Relaxed structures from a DFT study of acetone adsorbed on fluorinated α-Al2O3(0001), with 15.3 bridging F per nm²

They can include metastable forms and reference structures, such as a clean host or a free molecule. Learned potentials proposed many of the starting structures, and made any amorphous part.

A slab (Al42C3F42H6O43), relaxed in r2SCAN+rVV10 with the first 28 atoms held:
136
Lattice="12.5758 0 0 -6.2879 10.891 0 0 0 27" pbc="T T F"
F 10.91 0.639 5
F 1.387 1.123 5.001
F 3.873 1.349 5.001
F 6.419 2.195 5.001
F 9.472 2.679 5
F -0.618 2.905 5
F 1.928 3.751 5
F 4.981 4.235 5
F 7.466 4.461 5
F -2.563 5.307 5
F 0.489 5.791 5
F 2.975 6.017 5
F 5.521 6.863 5
F -4.002 7.347 5
F -1.516 7.573 5
F 1.03 8.419 5.001
F 4.082 8.903 5
F 6.568 9.129 5
F -3.462 9.975 5
F -0.409 10.459 5
F 2.077 10.684 5
Al 5.391 1.038 5.824
Al 0.899 2.593 5.824
Al 8.984 4.149 5.824
Al 4.492 5.705 5.824
Al 0.001 7.261 5.824
Al -4.49 8.817 5.824
Al 3.594 10.373 5.824
Al 2.696 0.52 6.153
Al 10.78 2.074 6.152
Al 6.288 3.63 6.154
Al 1.798 5.186 6.152
Al -2.694 6.743 6.152
Al 5.391 8.298 6.152
Al 0.899 9.854 6.153
O 4.28 0.076 7.066
O 6.779 0.556 7.065
O 9.605 0.924 7.066
O -0.212 1.632 7.065
O 2.287 2.112 7.067
O 5.113 2.48 7.067
O 7.874 3.188 7.066
O 10.372 3.668 7.065
O 0.622 4.036 7.065
O 3.382 4.744 7.067
O 5.88 5.224 7.066
O 8.707 5.592 7.066
O -1.11 6.3 7.066
O 1.388 6.78 7.066
O 4.216 7.148 7.065
O 6.975 7.855 7.066
O -3.103 8.335 7.066
O -0.277 8.703 7.066
O 2.483 9.412 7.066
O 4.981 9.891 7.066
O -4.768 10.258 7.065
Al 0.001 0 7.879
Al 8.084 1.556 7.881
Al 3.594 3.112 7.892
Al -0.897 4.668 7.877
Al 7.187 6.223 7.881
Al 2.696 7.779 7.879
Al -1.796 9.336 7.881
Al 5.39 1.04 8.427
Al 0.901 2.592 8.425
Al 8.983 4.149 8.425
Al 4.493 5.703 8.426
Al 0 7.263 8.425
Al -4.491 8.816 8.425
Al 3.593 10.372 8.425
O 8.363 0.112 9.243
O 11.188 0.482 9.242
O 1.109 0.957 9.238
O 3.87 1.669 9.244
O 6.702 2.038 9.239
O 9.2 2.518 9.241
O -0.62 3.224 9.242
O 2.205 3.594 9.242
O 4.705 4.074 9.244
O 7.464 4.781 9.241
O -2.285 5.15 9.242
O 0.214 5.629 9.241
O 2.971 6.34 9.237
O 5.798 6.706 9.242
O 8.299 7.185 9.243
O -1.519 7.892 9.243
O 1.306 8.263 9.242
O 3.807 8.741 9.242
O 6.564 9.446 9.241
O -3.185 9.817 9.241
O -0.685 10.297 9.242
Al 2.694 0.52 10.16
Al 10.78 2.074 10.159
Al 6.289 3.629 10.165
Al 1.8 5.187 10.15
Al -2.695 6.744 10.163
Al 5.389 8.296 10.162
Al 0.898 9.856 10.164
Al 8.085 1.557 10.477
Al 3.599 3.11 10.501
Al -0.899 4.668 10.469
Al 7.186 6.222 10.477
Al 2.694 7.781 10.473
Al -1.797 9.338 10.477
Al 6.288 10.887 10.472
F 7.058 0.401 11.311
F 9.602 1.244 11.311
F -0.484 1.466 11.311
F 2.539 1.956 11.293
F 5.123 2.786 11.298
F 7.608 3.028 11.307
F -1.917 3.511 11.316
F 0.616 4.355 11.313
F 3.107 4.598 11.297
F 6.159 5.068 11.311
F 8.703 5.911 11.311
F -1.382 6.133 11.313
F 1.662 6.625 11.307
F 4.206 7.465 11.312
F 6.7 7.691 11.312
F -2.823 8.18 11.313
F -0.282 9.023 11.312
F 2.209 9.246 11.313
F 5.259 9.735 11.311
F -4.776 10.575 11.31
F -2.287 10.806 11.31
H 0.521 2.681 13.415
O 3.503 3.123 13.763
H 1.142 5.216 13.833
H 1.621 1.47 14.113
C 2.385 3.472 14.076
H 2.884 5.556 14.058
C 1.252 2.489 14.205
C 2.055 4.917 14.352
H 0.729 2.622 15.155
H 1.863 5.04 15.422

A slab (Al42C3F42H6O43), relaxed in r2SCAN+rVV10 with the first 28 atoms held:
136
Lattice="12.5758 0 0 -6.2879 10.891 0 0 0 27" pbc="T T F"
F 10.91 0.639 5
F 1.387 1.123 5.001
F 3.873 1.349 5.001
F 6.419 2.195 5.001
F 9.472 2.679 5
F -0.618 2.905 5
F 1.928 3.751 5
F 4.981 4.235 5
F 7.466 4.461 5
F -2.563 5.307 5
F 0.489 5.791 5
F 2.975 6.017 5
F 5.521 6.863 5
F -4.002 7.347 5
F -1.516 7.573 5
F 1.03 8.419 5.001
F 4.082 8.903 5
F 6.568 9.129 5
F -3.462 9.975 5
F -0.409 10.459 5
F 2.077 10.684 5
Al 5.391 1.038 5.824
Al 0.899 2.593 5.824
Al 8.984 4.149 5.824
Al 4.492 5.705 5.824
Al 0.001 7.261 5.824
Al -4.49 8.817 5.824
Al 3.594 10.373 5.824
Al 2.696 0.519 6.153
Al 10.78 2.075 6.153
Al 6.289 3.631 6.152
Al 1.796 5.186 6.152
Al -2.693 6.742 6.152
Al 5.391 8.298 6.151
Al 0.899 9.854 6.152
O 4.28 0.076 7.066
O 6.779 0.556 7.066
O 9.605 0.923 7.065
O -0.212 1.632 7.066
O 2.287 2.111 7.065
O 5.114 2.48 7.066
O 7.872 3.188 7.065
O 10.372 3.668 7.067
O 0.622 4.035 7.066
O 3.382 4.744 7.065
O 5.88 5.224 7.066
O 8.707 5.592 7.065
O -1.109 6.3 7.067
O 1.389 6.779 7.065
O 4.216 7.148 7.065
O 6.975 7.856 7.066
O -3.103 8.336 7.065
O -0.275 8.704 7.065
O 2.483 9.411 7.065
O 4.982 9.891 7.066
O -4.768 10.259 7.066
Al 0.001 0 7.881
Al 8.086 1.557 7.881
Al 3.593 3.111 7.878
Al -0.897 4.668 7.89
Al 7.189 6.224 7.881
Al 2.696 7.779 7.876
Al -1.796 9.335 7.879
Al 5.391 1.037 8.425
Al 0.897 2.594 8.425
Al 8.986 4.148 8.427
Al 4.495 5.704 8.424
Al -0.001 7.26 8.425
Al -4.491 8.818 8.425
Al 3.594 10.373 8.425
O 8.361 0.109 9.241
O 11.189 0.482 9.241
O 1.113 0.962 9.241
O 3.871 1.668 9.242
O 6.697 2.037 9.242
O 9.195 2.513 9.238
O -0.619 3.225 9.243
O 2.21 3.593 9.236
O 4.708 4.073 9.241
O 7.465 4.78 9.242
O -2.285 5.15 9.242
O 0.215 5.63 9.241
O 2.973 6.336 9.238
O 5.8 6.706 9.242
O 8.299 7.186 9.24
O -1.521 7.896 9.238
O 1.307 8.261 9.242
O 3.808 8.74 9.241
O 6.566 9.448 9.242
O -3.185 9.82 9.241
O -0.684 10.297 9.242
Al 1.797 5.184 10.148
Al 2.695 0.52 10.162
Al 10.78 2.075 10.165
Al 6.291 3.63 10.163
Al -2.693 6.743 10.159
Al 5.393 8.298 10.162
Al 0.899 9.854 10.16
Al 0 0.002 10.477
Al 8.087 1.555 10.476
Al 3.597 3.112 10.472
Al -0.902 4.664 10.499
Al 7.191 6.223 10.477
Al 2.698 7.78 10.468
Al -1.798 9.337 10.472
F 7.057 0.398 11.311
F 9.6 1.233 11.307
F -0.484 1.469 11.309
F 2.567 1.961 11.311
F 5.108 2.8 11.312
F 7.599 3.022 11.31
F -1.944 3.507 11.297
F 0.633 4.349 11.296
F 3.112 4.583 11.305
F 6.16 5.069 11.311
F 8.706 5.913 11.309
F -1.373 6.157 11.294
F 1.674 6.622 11.313
F 4.209 7.465 11.311
F 6.701 7.69 11.312
F -2.826 8.184 11.309
F -0.283 9.02 11.311
F 2.206 9.24 11.314
F 5.26 9.735 11.31
F -4.772 10.58 11.311
F -2.281 10.805 11.311
H 0.465 7.394 13.458
O -0.852 4.675 13.774
H 2.196 5.401 13.765
H 1.487 3.792 14.091
C 0.069 5.396 14.091
H -1.157 7.15 14.146
C -0.106 6.885 14.24
C 1.451 4.849 14.343
H 0.291 7.232 15.197
H 1.708 4.983 15.398

A slab (Al42C3F42H6O43), relaxed in r2SCAN+rVV10 with the first 28 atoms held:
136
Lattice="12.5758 0 0 -6.2879 10.891 0 0 0 27" pbc="T T F"
F 10.91 0.639 5
F 1.387 1.123 5.001
F 3.873 1.349 5.001
F 6.419 2.195 5.001
F 9.472 2.679 5
F -0.618 2.905 5
F 1.928 3.751 5
F 4.981 4.235 5
F 7.466 4.461 5
F -2.563 5.307 5
F 0.489 5.791 5
F 2.975 6.017 5
F 5.521 6.863 5
F -4.002 7.347 5
F -1.516 7.573 5
F 1.03 8.419 5.001
F 4.082 8.903 5
F 6.568 9.129 5
F -3.462 9.975 5
F -0.409 10.459 5
F 2.077 10.684 5
Al 5.391 1.038 5.824
Al 0.899 2.593 5.824
Al 8.984 4.149 5.824
Al 4.492 5.705 5.824
Al 0.001 7.261 5.824
Al -4.49 8.817 5.824
Al 3.594 10.373 5.824
Al 2.696 0.52 6.153
Al 10.78 2.074 6.152
Al 6.288 3.63 6.153
Al 1.798 5.186 6.152
Al -2.694 6.743 6.152
Al 5.391 8.298 6.152
Al 0.899 9.854 6.152
O 4.28 0.076 7.066
O 6.779 0.556 7.065
O 9.605 0.924 7.066
O -0.212 1.632 7.065
O 2.287 2.112 7.067
O 5.113 2.48 7.067
O 7.874 3.188 7.065
O 10.372 3.668 7.065
O 0.622 4.036 7.065
O 3.382 4.744 7.067
O 5.88 5.224 7.066
O 8.707 5.592 7.066
O -1.11 6.3 7.066
O 1.388 6.78 7.066
O 4.216 7.148 7.065
O 6.975 7.855 7.066
O -3.103 8.335 7.066
O -0.277 8.703 7.066
O 2.483 9.412 7.066
O 4.982 9.891 7.066
O -4.768 10.258 7.065
Al 0.001 0 7.879
Al 8.084 1.556 7.881
Al 3.594 3.112 7.891
Al -0.897 4.668 7.877
Al 7.187 6.223 7.881
Al 2.696 7.779 7.879
Al -1.796 9.336 7.881
Al 5.39 1.04 8.427
Al 0.901 2.592 8.425
Al 8.983 4.149 8.425
Al 4.493 5.703 8.425
Al 0 7.263 8.425
Al -4.491 8.816 8.425
Al 3.594 10.372 8.425
O 8.363 0.112 9.242
O 11.188 0.482 9.242
O 1.11 0.958 9.238
O 3.87 1.669 9.243
O 6.702 2.038 9.238
O 9.2 2.518 9.241
O -0.62 3.224 9.242
O 2.205 3.594 9.242
O 4.705 4.074 9.244
O 7.464 4.781 9.241
O -2.285 5.15 9.242
O 0.214 5.629 9.24
O 2.971 6.34 9.237
O 5.798 6.706 9.242
O 8.299 7.185 9.242
O -1.519 7.892 9.243
O 1.307 8.263 9.242
O 3.807 8.741 9.242
O 6.564 9.446 9.241
O -3.185 9.817 9.241
O -0.684 10.297 9.242
Al 2.695 0.52 10.16
Al 10.78 2.074 10.159
Al 6.289 3.629 10.165
Al 1.8 5.187 10.15
Al -2.695 6.744 10.163
Al 5.39 8.296 10.162
Al 0.898 9.856 10.163
Al 8.086 1.557 10.477
Al 3.6 3.11 10.499
Al -0.898 4.669 10.469
Al 7.186 6.222 10.477
Al 2.694 7.781 10.473
Al -1.797 9.338 10.477
Al -6.287 10.888 10.472
F 7.059 0.401 11.311
F 9.603 1.244 11.311
F -0.483 1.467 11.311
F 2.541 1.956 11.294
F 5.124 2.785 11.297
F 7.609 3.028 11.307
F -1.917 3.512 11.315
F 0.616 4.356 11.313
F 3.106 4.596 11.297
F 6.159 5.068 11.31
F 8.703 5.911 11.311
F -1.381 6.134 11.312
F 1.663 6.625 11.307
F 4.207 7.465 11.312
F 6.7 7.691 11.311
F -2.823 8.18 11.312
F -0.282 9.023 11.312
F 2.209 9.246 11.312
F 5.259 9.736 11.311
F -4.775 10.575 11.311
F -2.287 10.806 11.31
H 0.587 2.697 13.417
O 3.567 3.12 13.767
H 1.229 5.233 13.82
H 1.673 1.485 14.133
C 2.453 3.481 14.08
H 2.972 5.559 14.057
C 1.311 2.507 14.214
C 2.134 4.929 14.348
H 0.784 2.654 15.159
H 1.935 5.06 15.416

A slab (Al42C3F42H6O43), relaxed in r2SCAN+rVV10 with the first 28 atoms held:
136
Lattice="12.5758 0 0 -6.2879 10.891 0 0 0 27" pbc="T T F"
F 10.91 0.639 5
F 1.387 1.123 5.001
F 3.873 1.349 5.001
F 6.419 2.195 5.001
F 9.472 2.679 5
F -0.618 2.905 5
F 1.928 3.751 5
F 4.981 4.235 5
F 7.466 4.461 5
F -2.563 5.307 5
F 0.489 5.791 5
F 2.975 6.017 5
F 5.521 6.863 5
F -4.002 7.347 5
F -1.516 7.573 5
F 1.03 8.419 5.001
F 4.082 8.903 5
F 6.568 9.129 5
F -3.462 9.975 5
F -0.409 10.459 5
F 2.077 10.684 5
Al 5.391 1.038 5.824
Al 0.899 2.593 5.824
Al 8.984 4.149 5.824
Al 4.492 5.705 5.824
Al 0.001 7.261 5.824
Al -4.49 8.817 5.824
Al 3.594 10.373 5.824
Al 2.696 0.519 6.153
Al 10.78 2.074 6.153
Al 6.289 3.63 6.153
Al 1.797 5.186 6.152
Al -2.693 6.742 6.152
Al 5.39 8.299 6.152
Al 0.899 9.855 6.153
O 4.279 0.076 7.066
O 6.778 0.557 7.067
O 9.605 0.924 7.067
O -0.211 1.632 7.066
O 2.287 2.112 7.066
O 5.114 2.48 7.066
O 7.873 3.188 7.067
O 10.371 3.668 7.066
O 0.623 4.036 7.066
O 3.381 4.744 7.066
O 5.88 5.224 7.065
O 8.707 5.592 7.065
O -1.11 6.299 7.066
O 1.389 6.779 7.066
O 4.215 7.147 7.066
O 6.975 7.856 7.065
O -3.103 8.335 7.066
O -0.277 8.703 7.065
O 2.483 9.411 7.066
O 4.982 9.891 7.065
O -4.768 10.259 7.066
Al 0 0 7.881
Al 8.086 1.556 7.89
Al 3.594 3.112 7.879
Al -0.897 4.667 7.88
Al 7.187 6.223 7.876
Al 2.695 7.78 7.882
Al -1.795 9.336 7.881
Al 5.392 1.036 8.426
Al 0.899 2.593 8.426
Al 8.983 4.147 8.425
Al 4.491 5.707 8.424
Al 0.001 7.261 8.425
Al -4.491 8.818 8.425
Al 3.593 10.373 8.427
O 8.362 0.113 9.243
O 11.192 0.482 9.239
O 1.115 0.961 9.242
O 3.871 1.669 9.243
O 6.697 2.038 9.243
O 9.195 2.518 9.243
O -0.621 3.225 9.241
O 2.206 3.594 9.243
O 4.705 4.074 9.241
O 7.462 4.783 9.238
O -2.287 5.15 9.242
O 0.214 5.629 9.243
O 2.972 6.336 9.243
O 5.798 6.707 9.241
O 8.299 7.184 9.242
O -1.521 7.889 9.241
O 1.307 8.261 9.241
O 3.807 8.741 9.242
O 6.566 9.447 9.242
O -3.185 9.817 9.242
O -0.687 10.293 9.238
Al 2.697 0.518 10.163
Al 10.779 2.073 10.161
Al 6.289 3.63 10.151
Al 1.798 5.187 10.163
Al -2.693 6.742 10.159
Al 5.389 8.3 10.163
Al 0.898 9.854 10.165
Al 0.001 0.002 10.477
Al 8.086 1.549 10.497
Al 3.595 3.111 10.474
Al -0.897 4.667 10.474
Al 7.185 6.227 10.468
Al 2.694 7.782 10.478
Al -1.795 9.334 10.476
F 7.035 0.397 11.295
F 9.612 1.237 11.301
F -0.48 1.473 11.307
F 2.569 1.957 11.313
F 5.112 2.804 11.31
F 7.604 3.041 11.299
F -1.927 3.514 11.312
F 0.617 4.355 11.312
F 3.109 4.579 11.312
F 6.16 5.071 11.311
F 8.697 5.909 11.313
F -1.388 6.132 11.314
F 1.668 6.623 11.312
F 4.21 7.466 11.311
F 6.701 7.69 11.312
F -2.826 8.178 11.31
F -0.283 9.013 11.307
F 2.208 9.248 11.309
F 5.262 9.736 11.31
F -4.772 10.579 11.312
F -2.282 10.802 11.311
H 8.87 4.399 13.44
O 8.021 1.518 13.838
H 6.259 4.111 13.803
C 7.825 2.678 14.134
H 5.695 2.451 14.153
H 9.912 3.162 14.177
C 8.953 3.669 14.25
C 6.438 3.208 14.391
H 8.886 4.229 15.186
H 6.347 3.494 15.442
